Relaxed structures: I4/mmm Ba2PbO4(001) on I-43m Ca4Al6O13(100)

4 cells of Ba2PbO4(001) on 1 of Ca4Al6O13(100), with [100] along [001]; the film is strained by +1.9% and +1.9% in the plane and −1.1% along its normal. The learned potential PET-MAD placed the film on the substrate, for up to three pairs of terminations. DFT then relaxed up to 6 Å on each side of the interface, with the rest of the substrate held and the rest of the film rigid, and the same atoms of each slab alone.

The interface (30 Al, 24 Ba, 20 Ca, 113 O and 12 Pb atoms), relaxed in r2SCAN+rVV10:
199
Lattice="8.7841 0 0 0 8.7841 0 0 0 56" pbc="T T F"
O 0.798 2.04 7.413
Ca 3.032 1.887 7.489
Al 0.293 3.564 7.983
O 1.289 4.854 8.415
O 4.991 1.2 8.509
Ca 7.353 1.173 8.612
O 7.483 3.464 8.571
O 5.714 5.687 9.071
O 3.197 3.094 9.236
Al 2.229 4.425 9.818
Al 6.621 4.373 9.792
Al 4.478 2.107 9.928
Al 4.611 6.43 10.085
O 8.444 0.33 10.26
O 3.149 5.717 10.586
O 5.654 3.172 10.669
O 7.582 5.138 11.05
O 3.624 1.178 11.15
O 1.282 3.696 11.114
O 5.221 7.58 11.172
Ca 1.317 1.418 11.259
Ca 7.533 7.421 11.278
Al 0.001 4.402 12.072
Al 4.389 8.777 12.164
Ca 5.776 3.036 12.931
Ca 2.992 5.713 12.936
O 0.766 5.644 13.05
O 5.582 0.815 13.135
O 8.02 3.184 13.073
O 3.183 7.943 13.119
O 1.229 1.229 13.521
O 7.555 7.555 13.521
Al 2.196 0 14.308
Al 6.588 0 14.308
Al 0 2.196 14.308
O 4.392 4.392 14.308
Al 0 6.588 14.308
O 7.555 1.229 15.095
O 1.229 7.555 15.095
O 3.163 0.787 15.537
O 0.787 3.163 15.537
O 7.997 5.621 15.537
O 5.621 7.997 15.537
Ca 3.043 3.043 15.657
Ca 5.742 5.742 15.657
Al 4.392 0 16.504
Al 0 4.392 16.504
Ca 7.434 1.349 17.35
Ca 1.349 7.434 17.35
O 5.179 1.229 17.47
O 7.555 3.605 17.47
O 1.229 5.179 17.47
O 3.605 7.555 17.47
O 3.163 3.163 17.913
O 5.621 5.621 17.913
O 0 0 18.7
Al 4.392 2.196 18.7
Al 2.196 4.392 18.7
Al 6.588 4.392 18.7
Al 4.392 6.588 18.7
O 5.621 3.163 19.487
O 3.163 5.621 19.487
O 3.605 1.229 19.929
O 1.229 3.605 19.929
O 7.555 5.179 19.929
O 5.179 7.555 19.929
Ca 1.349 1.349 20.049
Ca 7.434 7.434 20.049
Al 4.392 0 20.896
Al 0 4.392 20.896
Ca 5.742 3.043 21.742
Ca 3.043 5.742 21.742
O 5.621 0.787 21.862
O 7.997 3.163 21.862
O 0.787 5.621 21.862
O 3.163 7.997 21.862
O 1.229 1.229 22.305
O 7.555 7.555 22.305
Al 2.196 0 23.092
Al 6.588 0 23.092
Al 0 2.196 23.092
O 4.392 4.392 23.092
Al 0 6.588 23.092
O 7.555 1.229 23.879
O 1.229 7.555 23.879
O 3.188 0.779 24.305
O 0.768 3.195 24.32
O 5.615 7.939 24.306
Ca 3.013 3.027 24.392
O 8.036 5.666 24.376
Ca 5.804 5.685 24.546
Al 8.774 4.392 25.336
Al 4.367 8.705 25.268
Ca 7.377 1.403 26.149
Ca 1.184 7.366 26.064
O 7.461 3.698 26.247
O 3.544 7.414 26.171
O 5.079 1.078 26.352
O 1.157 5.13 26.409
O 3.236 3.339 26.612
O 5.706 5.729 26.967
O 0.178 0.191 27.053
Al 4.16 6.317 27.309
Al 4.229 2.166 27.453
Al 2.159 4.333 27.594
Al 6.625 4.36 27.654
O 5.566 3.072 28.131
O 3.074 5.653 28.438
Ca 1.165 0.967 28.748
O 3.584 1.258 28.836
O 1.42 3.321 28.769
O 7.653 4.827 29.009
O 8.027 1.958 29.573
Al 8.718 3.576 29.627
Ca 5.789 1.512 29.654
Ba 3.009 5.973 31.237
Ba 7.588 6.332 31.204
O 0.952 8.3 31.225
O 0.432 4.034 31.278
O 5.616 8.574 31.274
O 5.422 3.1 31.364
Ba 3.137 1.604 31.47
Ba 7.673 1.587 31.977
O 5.413 5.953 32.885
O 3.079 3.903 33.022
O 3.208 8.121 33.17
Pb 5.34 3.776 33.339
O 0.942 6.032 33.291
O 1.087 1.679 33.428
Pb 0.93 3.891 33.417
Pb 1.038 8.191 33.363
Pb 5.37 8.171 33.361
O 7.611 8.155 33.553
O 7.556 3.721 33.762
O 5.351 1.551 33.862
Ba 3.187 5.999 35.226
Ba 7.461 6.001 35.219
Ba 7.643 1.521 35.328
Ba 3.106 1.681 35.265
O 5.114 4.078 35.442
O 1.201 3.86 35.543
O 5.333 7.809 35.479
O 1.124 8.281 35.495
O 3.161 1.617 37.777
O 7.553 1.617 37.777
O 3.161 6.009 37.777
O 7.553 6.009 37.777
Ba 0.967 3.812 38.04
Ba 5.359 3.812 38.04
Ba 0.967 8.204 38.04
Ba 5.359 8.204 38.04
O 0.967 1.615 39.92
Pb 3.163 1.617 39.919
O 5.359 1.615 39.92
Pb 7.555 1.617 39.919
O 3.166 3.812 39.918
O 7.558 3.812 39.918
O 0.967 6.007 39.92
Pb 3.163 6.009 39.919
O 5.359 6.007 39.92
Pb 7.555 6.009 39.919
O 3.166 8.204 39.918
O 7.558 8.204 39.918
Ba 0.967 3.812 41.797
Ba 5.359 3.812 41.797
Ba 0.967 8.204 41.797
Ba 5.359 8.204 41.797
O 3.161 1.617 42.061
O 7.553 1.617 42.061
O 3.161 6.009 42.061
O 7.553 6.009 42.061
O 0.964 3.82 44.328
O 5.356 3.82 44.328
O 0.964 8.212 44.328
O 5.356 8.212 44.328
Ba 3.155 1.612 44.578
Ba 7.547 1.612 44.578
Ba 3.155 6.004 44.578
Ba 7.547 6.004 44.578
O 0.961 1.618 46.474
O 5.353 1.618 46.474
Pb 0.964 3.815 46.466
O 3.159 3.81 46.476
Pb 5.356 3.815 46.466
O 7.551 3.81 46.476
O 0.961 6.01 46.474
O 5.353 6.01 46.474
Pb 0.964 8.207 46.466
O 3.159 8.202 46.476
Pb 5.356 8.207 46.466
O 7.551 8.202 46.476
Ba 3.162 1.614 48.327
Ba 7.554 1.614 48.327
Ba 3.162 6.006 48.327
Ba 7.554 6.006 48.327
O 0.958 3.817 48.575
O 5.35 3.817 48.575
O 0.958 8.209 48.575
O 5.35 8.209 48.575

The strained slab of I4/mmm Ba2PbO4(001) alone (24 Ba, 48 O and 12 Pb atoms), relaxed in r2SCAN+rVV10:
84
Lattice="8.7841 0 0 0 8.7841 0 0 0 30.72" pbc="T T F"
O 5.369 3.42 6.726
O 0.964 4.251 6.726
O 0.961 7.809 6.726
O 5.374 8.64 6.726
Ba 3.356 1.639 6.949
Ba 7.383 1.639 6.948
Ba 2.982 6.029 6.949
Ba 7.736 6.031 6.947
O 0.976 1.638 8.475
O 5.367 6.03 8.478
Pb 0.971 3.829 8.798
O 3.168 3.837 8.778
Pb 5.364 3.839 8.798
O 7.56 3.83 8.793
Pb 0.972 8.231 8.798
O 3.168 8.222 8.773
Pb 5.364 8.221 8.798
O 7.56 8.229 8.799
O 5.359 1.638 9.113
O 0.971 6.03 9.117
Ba 3.069 1.637 10.677
Ba 7.659 1.639 10.677
Ba 3.266 6.032 10.678
Ba 7.459 6.029 10.677
O 0.975 3.543 10.921
O 5.36 4.124 10.921
O 5.355 7.938 10.921
O 0.982 8.518 10.921
O 3.169 1.638 13.195
O 7.561 1.638 13.195
O 3.169 6.03 13.195
O 7.561 6.03 13.195
Ba 0.975 3.834 13.458
Ba 5.367 3.834 13.458
Ba 0.975 8.226 13.458
Ba 5.367 8.226 13.458
O 0.975 1.637 15.337
Pb 3.171 1.638 15.337
O 5.367 1.637 15.337
Pb 7.563 1.638 15.337
O 3.174 3.834 15.335
O 7.566 3.834 15.335
O 0.975 6.029 15.337
Pb 3.171 6.03 15.337
O 5.367 6.029 15.337
Pb 7.563 6.03 15.337
O 3.174 8.226 15.335
O 7.566 8.226 15.335
Ba 0.975 3.834 17.215
Ba 5.367 3.834 17.215
Ba 0.975 8.226 17.215
Ba 5.367 8.226 17.215
O 3.169 1.638 17.479
O 7.561 1.638 17.479
O 3.169 6.03 17.479
O 7.561 6.03 17.479
O 0.972 3.842 19.746
O 5.364 3.842 19.746
O 0.972 8.233 19.746
O 5.364 8.233 19.746
Ba 3.163 1.634 19.996
Ba 7.555 1.634 19.996
Ba 3.163 6.026 19.996
Ba 7.555 6.026 19.996
O 0.969 1.64 21.892
O 5.361 1.64 21.892
Pb 0.972 3.836 21.884
O 3.167 3.831 21.894
Pb 5.364 3.836 21.884
O 7.559 3.831 21.894
O 0.969 6.032 21.892
O 5.361 6.032 21.892
Pb 0.972 8.228 21.884
O 3.167 8.223 21.894
Pb 5.364 8.228 21.884
O 7.559 8.223 21.894
Ba 3.17 1.636 23.745
Ba 7.562 1.636 23.745
Ba 3.17 6.027 23.745
Ba 7.562 6.027 23.745
O 0.966 3.839 23.993
O 5.358 3.839 23.993
O 0.966 8.231 23.993
O 5.358 8.231 23.993
